Relaxed surfaces of ZrSe4Cu4 (P2/m)

Miller indices refer to the conventional cell with roughly a = 6.8 Å, b = 3.9 Å, c = 6.5 Å, beta = 90.3°. A slab's termination, or an adsorbate's site, needn't be the most stable one. Unless it was free, the lattice is the bulk crystal's, which may come from another functional.

A (100) slab (8 Cu, 8 Se and 2 Zr atoms), relaxed in r2SCAN with the first 8 atoms held:
18
Lattice="3.9299 0 0 0 6.4114 0 0 0 26.3459" pbc="T T F"
Cu 1.965 1.871 10.831
Se 1.965 4.458 10.946
Se 0 1.028 12.002
Cu 0 3.443 11.953
Se 0 4.067 14.344
Cu 0 1.652 14.393
Se 1.965 0.637 15.4
Cu 1.965 3.224 15.515
Se 0 4.447 7.473
Se 1.965 0.985 8.428
Cu 0 2.298 8.625
Cu 1.965 3.841 8.667
Zr 0 5.927 9.729
Zr 0 5.579 16.616
Cu 1.965 1.254 17.679
Cu 0 2.797 17.721
Se 1.965 4.11 17.917
Se 0 0.648 18.873
